Relaxed structures: amorphous Ta35Ti26Zr22La17 oxide

A learned potential made each cell by melting and quenching, and DFT then relaxed it at 0 K.

A cell of the glass, with its volume free (La5O65Ta11Ti8Zr7), relaxed in r2SCAN+rVV10:
96
Lattice="10.7859 0 0 0 10.7859 0 0 0 10.7859" pbc="T T T"
O 6.95 5.305 0.045
O 9.949 7.634 0.039
O 4.347 6.157 0.082
O 1.491 6.751 0.261
O 9.806 4.708 0.62
O 10.065 0.814 0.677
O 6.995 0.627 0.857
Ta 2.756 5.439 1.074
Ta 5.188 7.648 1.245
Ta 10.553 6.381 1.303
Zr 4.217 2.296 1.418
O 4.557 9.397 1.412
O 2.334 1.521 1.532
La 0.404 2.805 1.461
Ta 7.866 4.345 1.503
O 7.056 7.588 1.544
O 6.327 3.113 1.707
La 2.121 9.911 1.973
O 3.522 4.053 2.09
O 1.163 5.211 2.235
O 8.769 2.86 2.346
O 8.87 5.997 2.344
O 3.609 6.904 2.294
O 0.421 7.666 2.625
Zr 7.145 1.649 2.96
O 5.026 1.413 3.147
O 6.886 5.09 3.182
O 7.639 10.494 3.342
O 5.636 7.739 3.449
Ta 7.455 6.882 3.485
O 0.279 10.304 3.472
O 8.922 8.1 3.627
O 0.869 2.624 3.85
O 2.608 0.521 3.988
Ti 1.01 6.772 4.119
Ta 9.265 9.891 4.05
O 2.571 8.397 4.213
O 9.55 1.175 4.34
Ta 3.989 7.133 4.324
O 2.631 5.757 4.457
O 10.75 5.449 4.621
Ti 0.822 0.959 4.725
Ti 4.008 1.3 4.838
O 7.287 2.445 4.802
O 3.956 3.259 4.814
Zr 2.024 3.826 4.977
O 5.056 5.984 5.442
O 5.038 10.615 5.353
O 7.451 6.829 5.475
O 0.825 7.574 5.804
Ti 8.825 1.922 5.875
O 9.349 9.545 5.855
O 2.163 1.886 5.968
La 6 3.952 6.01
O 4.131 8.078 6.134
O 1.443 10.259 6.081
Ti 2.248 8.657 6.374
O 10.55 1.306 6.533
O 7.743 0.608 6.622
Ti 5.95 7.392 6.603
O 8.779 3.583 6.736
O 1.265 4.364 6.728
O 4.989 1.867 6.784
La 10.076 6.135 6.809
Ti 5.994 0.056 6.862
O 6.541 9.037 7.203
Ta 1.548 0.791 7.628
Zr 9.305 10.198 7.802
O 3.258 0.135 7.978
O 6.045 6.388 8.062
O 1.971 8.371 8.089
O 3.677 4.384 8.289
O 9.805 8.254 8.283
O 6.633 3.646 8.384
Ta 1.678 4.364 8.621
O 8.708 5.494 8.649
O 0.278 10.632 8.648
O 5.83 0.478 8.736
O 8.902 1.492 8.669
O 2.133 2.3 8.689
Ta 8.719 3.617 8.743
O 0.942 6.083 8.694
Zr 4.232 1.906 8.763
O 10.625 3.603 8.898
Zr 5.409 4.881 9.463
Ti 0.814 8.038 9.582
O 8.105 10.016 9.649
La 7.923 7.477 9.729
O 5.702 8.303 10.244
O 4.71 3.201 10.356
Ta 8.547 0.972 10.498
Zr 5.692 10.323 10.512
O 4.182 0.796 10.631
O 8.21 2.932 10.553
O 2.032 4.195 10.591
O 1.456 9.246 10.632

A cell of the glass, with its volume free (La5O67Ta11Ti9Zr7), relaxed in r2SCAN+rVV10:
99
Lattice="10.8771 0 0 0 10.8771 0 0 0 10.8771" pbc="T T T"
O 10.185 0.854 0.097
O 7.352 5.077 0.138
O 1.836 10.353 0.235
O 10.676 8.531 0.404
Ti 1.087 1.093 0.548
O 5.278 7.052 0.621
Zr 8.963 9.872 0.564
Ti 8.845 2.245 0.775
Ta 1.736 8.489 0.82
Zr 5.969 1.581 1.001
O 7.892 0.651 1.18
Ti 5.822 8.908 1.198
O 5.353 10.627 1.461
O 9.871 3.661 1.643
O 7.538 8.864 1.621
O 2.044 4.472 1.681
O 7.435 3.002 1.828
O 9.289 6.2 1.914
O 3.304 8.664 1.897
Ta 0.358 5.124 1.953
Ta 7.903 4.853 2.111
O 1.137 7.041 2.054
O 1.042 1.275 2.338
La 3.8 5.84 2.285
O 9.994 10.116 2.357
O 5.193 2.3 2.785
O 6.297 5.489 2.909
O 5.473 8.525 3.241
La 9.889 7.967 3.513
Ti 0.038 0.337 3.596
Ti 3.829 9.168 3.661
O 3.699 0.14 3.789
O 0.225 5.041 3.813
O 8.366 4.387 3.927
O 9.265 1.408 3.957
O 3.611 4.522 4.178
Ta 5.091 1.289 4.309
O 3.075 7.497 4.266
O 0.634 9.671 4.33
O 6.421 10.766 4.383
O 7.818 7.262 4.494
Zr 6.955 5.499 4.967
O 8.592 9.662 4.991
Ti 8.128 0.613 5.111
Zr 6.609 8.771 5.132
La 10.242 3.494 5.248
O 0.435 1.24 5.366
O 6.807 2.019 5.53
O 4.439 9.241 5.555
O 5.578 6.957 5.715
O 4.24 2.088 5.79
O 10.598 7.328 5.753
Ta 3.573 4.055 5.929
Ti 3.782 7.461 5.922
O 5.622 4.286 5.989
O 1.888 3.222 6.21
O 8.569 5.253 6.325
O 3.072 5.783 6.605
La 10.77 9.578 6.604
O 2.206 10.699 6.63
O 8.919 0.641 6.752
Ta 1.429 1.462 7.081
Ta 9.7 6.497 7.168
O 6.415 9.393 7.193
Ta 6.146 2.8 7.29
O 2.731 8.221 7.313
O 0.458 5.403 7.497
O 8.758 8.125 7.508
O 10.749 2.742 7.724
O 8.01 2.87 7.858
La 4.114 10.364 7.905
O 5.72 1.186 8.014
O 4.263 3.5 7.959
O 0.21 0.377 8.252
O 2.804 1.563 8.436
Zr 2.139 6.608 8.373
Zr 9.275 1.301 8.621
O 6.345 4.431 8.683
O 0.099 7.559 8.679
O 6.711 6.999 8.842
Ta 7.277 8.805 8.791
O 4.14 6.522 8.877
O 9.252 5.487 8.995
Zr 0.25 4.16 9.189
O 2.223 4.657 9.184
O 8.457 10.404 9.363
Ti 7.916 4.11 9.505
Ta 3.409 3.106 9.651
Ta 5.497 5.954 9.935
O 9.582 3.06 9.994
O 5.948 9.321 10.073
Ti 10.043 7.086 10.193
O 2.31 7.557 10.283
O 8.511 8.042 10.274
O 7.394 2.367 10.354
O 1.563 2.604 10.436
O 4.4 1.832 10.631
O 4.442 4.478 10.716
O 0.143 5.587 10.794

A cell of the glass, with its volume free (La6O69Ta12Ti8Zr7), relaxed in r2SCAN+rVV10:
102
Lattice="10.9198 0 0 0 10.9198 0 0 0 10.9198" pbc="T T T"
O 1.001 8.29 0.319
Zr 5.164 7.078 0.536
Zr 6.229 0.4 0.663
Ti 10.362 2.263 0.734
O 7.226 7.18 0.681
Ta 0.25 10.128 0.821
O 9.728 0.517 0.87
O 6.853 2.276 0.912
O 0.633 5.863 0.887
O 2.232 10.306 0.924
O 4.177 0.664 1.043
O 3.246 6.563 1.065
O 7.305 9.78 1.372
La 9.199 5.848 1.459
O 9.679 8.746 1.457
O 7.078 4.642 1.693
O 5.001 8.909 1.777
O 0.829 1.834 1.87
Ti 2.817 2.096 1.906
O 2.387 3.974 1.865
Ti 1.615 6.97 1.879
O 9.643 3.177 2.185
Ta 3.557 10.121 2.447
O 5.99 0.494 2.74
O 0.375 10.108 2.743
O 2.529 8.603 2.88
O 4.24 2.961 2.982
O 0.08 7.206 3.14
O 2.829 0.747 3.238
La 6.545 2.876 3.279
Zr 6.617 9.554 3.339
O 2.252 6.039 3.513
Ta 10.093 8.822 3.475
Ti 10.844 2.555 3.611
Ta 2.994 4.319 3.711
O 8.505 7.527 3.685
O 8.613 10.188 3.67
O 1.668 2.893 4.071
O 6.027 7.723 4.268
O 4.515 9.858 4.278
O 7.546 4.797 4.458
O 4.566 5.183 4.467
O 10.623 1.199 4.745
La 3.596 7.696 4.804
O 8.185 2.155 4.94
O 10.338 3.93 4.898
Ta 7.455 6.666 5.094
O 6.793 10.627 5.22
O 10.343 9.423 5.37
Zr 8.845 0.231 5.468
Ti 8.674 3.833 5.685
O 2.64 4.336 5.757
O 4.203 1.423 5.939
O 1.499 7.627 5.919
Ti 5.088 10.749 5.918
O 2.342 10.188 6.11
O 8.996 5.818 6.225
La 1.846 1.637 6.256
O 6.066 5.995 6.346
O 5.733 3.442 6.51
Ta 4.416 4.899 6.473
La 0.587 5.58 6.491
O 7.693 7.836 6.633
Ta 0.916 9.209 6.782
O 3.883 6.625 7.111
O 5.257 9.344 7.186
O 0.095 0.168 7.449
O 6.104 0.815 7.431
O 8.807 3.242 7.405
O 8.502 10.787 7.544
O 0.636 3.338 7.745
O 10.409 7.922 7.736
Ta 4.967 2.333 7.895
Zr 5.746 7.445 7.905
Ti 8.674 6.826 8.035
O 3.835 3.978 8.113
O 3.323 1.34 8.35
O 10.013 5.457 8.386
O 7.196 6.083 8.643
O 1.564 8.991 8.603
Ti 6.602 10.377 8.6
Ta 10.07 3.655 8.847
Ta 9.816 0.21 8.945
O 1.498 6.199 8.981
O 7.261 8.624 8.952
O 5.94 2.728 9.451
Ta 0.443 7.617 9.498
O 9.479 1.908 9.645
O 4.806 7.65 9.682
O 5.185 10.7 9.801
O 10.075 9.521 9.934
O 7.772 10.847 9.994
O 0.806 0.422 10.118
O 9.485 7.138 10.077
Zr 2.968 0.476 10.158
O 8.526 4.298 10.352
O 0.233 3.546 10.513
La 2.563 4.657 10.47
O 5.182 5.061 10.776
Zr 8.245 8.765 10.83
O 2.808 2.302 10.9
Ta 6.756 3.953 10.858

A cell of the glass, with its volume free (La5O65Ta11Ti8Zr7), relaxed in r2SCAN+rVV10:
96
Lattice="10.7885 0 0 0 10.7885 0 0 0 10.7885" pbc="T T T"
O 10.328 1.839 0.032
O 2.389 2.192 0.124
O 9.999 5.892 0.145
O 7.169 2.092 0.199
O 3.48 9.983 0.608
Zr 1.773 8.687 0.749
O 0.822 10.537 0.876
Ti 0.957 1.529 1.042
La 3.238 4.492 0.966
O 1.868 6.551 1.179
O 8.732 3.478 1.609
O 10.617 8.125 1.608
O 5.572 3.967 1.817
Ta 0.068 6.323 1.767
Ta 6.902 2.671 2.019
O 0.756 4.082 1.968
O 6.24 6.85 1.955
O 8.645 10.418 2.118
Ti 4.348 10.704 2.136
O 5.719 1.186 2.183
O 2.748 1.035 2.679
O 10.705 1.647 2.843
Ti 10.075 3.455 2.824
O 2.269 8.883 2.77
O 4.97 9.361 2.962
O 9.62 5.467 3.106
O 3.96 5.32 3.274
Ta 5.811 5.609 3.257
Ta 9.445 0.217 3.62
O 7.188 4.264 3.577
O 8.206 2.056 3.662
O 0.69 6.831 3.864
O 0.013 9.778 4.111
Ta 1.525 8.509 4.393
Ta 2.734 1.251 4.527
O 4.617 0.561 4.73
O 10.063 3.647 4.812
O 3.579 2.869 4.947
O 5.874 6.498 4.923
Ta 10.125 5.805 5.016
O 3.045 7.595 5.119
O 8.325 10.615 5.052
Ta 7.977 3.33 5.226
La 4.983 8.938 5.303
O 2.45 10.167 5.252
O 1.059 1.491 5.434
La 3.272 5.273 5.604
O 9.354 7.36 5.634
O 6.161 3.132 5.652
O 8.339 5.103 5.914
O 0.815 5.466 6.077
Ta 4.989 1.759 6.256
O 6.972 8.784 6.485
O 8.69 2.174 6.551
O 1.047 8.748 6.71
O 3.232 1.045 6.909
Zr 10.71 2.444 6.867
Zr 7.779 7.007 6.979
Ta 1.47 10.677 7.011
O 10.318 0.166 7.068
O 6.277 0.647 7.051
Zr 8.26 10.303 7.066
O 2.12 3.618 7.165
O 4.673 5.327 7.581
O 2.595 6.553 7.746
O 4.343 8.695 7.811
O 4.784 2.803 7.855
Ti 1.26 4.983 8.126
O 8.926 8.527 8.076
O 10.473 3.933 8.17
O 1.135 1.525 8.258
Ti 1.525 8.045 8.396
O 8.685 5.988 8.52
O 0.338 6.603 8.52
O 6.265 6.789 8.524
O 7.126 3.38 8.568
Ti 4.267 7.014 8.562
O 2.192 10.001 8.609
Zr 2.916 2.456 8.861
O 7.949 0.354 8.97
Ta 5.703 4.612 9.077
Zr 6.336 1.571 9.17
O 4.486 0.709 9.387
Ti 9.561 7.273 9.407
O 2.143 4.358 9.567
Ti 4.089 9.697 9.552
O 2.907 8.005 9.824
O 0.312 8.6 9.862
O 4.697 3.391 10.113
La 9.003 3.858 10.052
O 4.593 6.047 10.213
O 5.555 8.876 10.174
O 6.997 5.177 10.444
O 8.325 8.027 10.651
La 9.413 10.274 10.704
Zr 6.533 7.173 10.759

A cell of the glass, with its volume free (La6O69Ta12Ti8Zr7), relaxed in r2SCAN+rVV10:
102
Lattice="11.102 0 0 0 11.102 0 0 0 11.102" pbc="T T T"
O 6.494 10.176 0.022
O 5.058 2.488 0.228
O 0.019 9.625 0.181
O 9.089 2.926 0.264
O 4.312 8.731 0.546
O 1.634 4.455 0.634
Ti 8.811 6.683 0.568
O 1.334 1.904 0.68
Ta 6.361 8.463 0.786
O 4.138 5.711 0.955
O 4.811 0.313 1.515
O 8.034 5.029 1.464
O 2.156 10.279 1.524
La 0.925 6.383 1.929
O 6.924 2.849 1.953
O 7.228 7.273 2.01
Ti 1.399 3.017 2.102
O 3.447 3.229 2.074
O 10.746 3.705 2.211
Ta 3.419 9.124 2.262
Ta 8.884 3.404 2.441
Zr 5.092 2.08 2.458
O 9.769 7.032 2.465
O 3.004 7.365 2.619
O 5.409 9.024 2.684
O 1.22 1.699 3.45
Ti 7.846 6.207 3.446
O 8.831 1.849 3.516
O 1.736 4.717 3.51
La 4.181 5.375 3.5
O 0.945 8.385 3.68
O 9.662 10.257 3.653
O 7.09 10.689 3.789
O 8.634 4.57 3.881
Zr 10.067 8.409 4.053
O 3.423 9.659 4.143
O 4.789 0.819 4.162
O 5.311 3.315 4.183
Ti 5.434 10.178 4.243
O 6.258 6.15 4.291
Ta 8.615 0.349 4.707
O 8.476 7.373 4.751
Ti 1.814 9.138 5.167
Ta 0.922 1.706 5.294
O 0.12 3.39 5.444
Ti 1.485 4.692 5.361
O 2.604 2.839 5.53
O 3.139 5.705 5.566
O 10.245 0.962 5.681
Zr 5.308 2.074 5.715
O 0.401 6.122 5.827
O 1.52 10.824 5.799
O 7.065 1.169 6
O 10.968 8.649 6.038
O 5.683 9.768 6.047
O 8.529 10.129 6.208
O 2.741 8.29 6.448
La 6.792 7.209 6.475
O 3.876 1.099 6.935
O 7.28 4.877 7.175
O 4.777 3.354 7.307
Ta 10.69 7.056 7.317
O 8.86 6.649 7.385
O 1.204 1.667 7.498
O 2 4.445 7.456
Zr 2.987 6.408 7.535
Ta 7.031 10.525 7.499
Ta 2.829 2.637 7.561
O 5.023 6.027 7.624
La 10.641 10.68 7.642
La 3.508 10.12 8.009
Ti 5.841 4.498 8.228
O 7.039 8.862 8.163
Ti 8.753 4.859 8.437
O 10.587 5.393 8.429
O 1.227 7.206 8.424
O 8.455 0.375 8.481
O 9.733 3.11 8.58
O 5.676 0.122 8.732
O 10.231 8.526 8.667
O 3.835 7.949 8.87
O 7.436 3.337 9.066
O 1.407 9.93 9.18
O 2.825 2.861 9.468
O 3.063 5.554 9.628
Ta 8.92 1.798 9.734
La 0.578 3.811 9.701
O 10.653 0.99 9.931
O 5.446 4.575 10.049
O 8.321 5.483 10.107
Ta 0.434 8.278 10.093
O 3.492 0.181 10.227
O 7.161 1.49 10.633
Ta 3.877 7.062 10.555
O 5.843 7.182 10.617
Ta 5.36 0.554 10.745
Zr 1.423 0.047 10.964
O 10.605 6.783 11.021
Zr 7.018 3.693 11.083
Zr 3.617 4.006 11.097
O 2.036 7.641 11.09
O 8.202 8.219 11.095

A cell of the glass, with its volume free (La6O66Ta10Ti9Zr7), relaxed in r2SCAN+rVV10:
98
Lattice="10.8377 0 0 0 10.8377 0 0 0 10.8377" pbc="T T T"
Ta 10.393 0.749 0.147
La 2.581 6.145 0.186
O 4.505 7.824 0.449
O 8.507 7.928 0.532
O 3.901 10.606 0.489
O 6.532 4.915 0.62
O 2.006 8.521 0.56
Zr 9.645 3.945 0.73
Ti 5.033 3.873 0.88
Zr 10.581 7.827 1.023
La 6.14 0.673 1.204
O 2.635 2.132 1.393
La 6.533 7.099 1.542
Ti 3.551 9.141 1.497
O 10.379 1.857 1.632
O 9.688 5.86 1.554
O 0.722 4.167 1.713
O 3.878 4.928 1.771
O 1.19 6.724 2.079
O 5.818 2.926 2.4
O 8.485 3.623 2.405
O 5.349 9.794 2.501
O 10.111 8.994 2.642
Zr 1.348 2.452 2.839
O 2.464 9.622 2.92
O 7.795 0.582 3
O 4.372 7.632 3.025
Ta 0.176 5.532 3.165
O 6.607 5.533 3.385
Ta 7.087 3.756 3.648
O 7.437 8.269 3.614
O 0.936 0.711 3.797
O 0.177 3.808 4.111
O 9.681 6.558 4.133
La 3.962 5.636 4.191
Ta 9.23 8.433 4.179
Ta 5.384 8.891 4.247
O 2.803 2.906 4.332
O 1.485 6.092 4.503
Ta 1.832 10.122 4.576
Ta 7.847 0.624 4.805
O 0.619 8.702 4.994
O 3.849 9.767 5.041
O 9.436 1.808 5.115
O 6.755 2.186 5.061
O 8.447 4.252 5.147
O 5.633 4.246 5.231
O 6.487 10.183 5.218
O 9.332 10.158 5.183
O 5.441 7.348 5.337
Ti 9.988 3.33 5.672
Ti 2.714 2.358 6.031
La 7.337 6.193 6.016
O 2.222 0.538 6.088
O 8.767 8.019 6.115
Zr 1.289 7.157 6.278
O 4.586 1.3 6.507
Ti 5.589 2.901 6.522
O 3.097 6.235 6.487
O 1.116 3.038 6.561
O 3.825 3.62 7.027
O 2.474 8.913 7.003
Ta 3.873 10.322 7.131
O 8.102 0.423 7.208
O 0.173 5.549 7.186
Ta 9.272 9.686 7.194
O 9.629 3.114 7.538
O 5.735 5.423 7.608
O 10.765 8.042 7.649
O 5.217 9.283 7.934
O 6.739 2.985 7.971
Ta 3.847 5.437 8.065
O 10.516 10.656 8.178
O 8.384 5.85 8.339
Zr 0.735 3.567 8.549
Zr 8.449 1.97 8.644
Ti 10.128 6.34 8.588
O 8.293 8.836 8.587
O 3.209 0.114 8.735
O 2.151 5.05 8.882
O 3.727 7.188 8.961
La 1.414 9.301 9.187
O 2.194 2.502 9.404
Zr 6.786 4.897 9.357
Ti 5.252 8.238 9.558
O 6.433 6.968 9.721
O 10.338 2.228 9.797
O 4.632 4.698 9.833
O 10.437 4.81 9.776
O 0.302 7.178 10.012
O 8.097 3.428 10.136
Ti 8.224 9.366 10.287
O 8.385 0.554 10.364
Ti 3.067 1.426 10.572
O 6.434 9.516 10.608
O 1.336 0.402 10.714
O 4.835 2.223 10.774
O 10.165 9.65 10.804
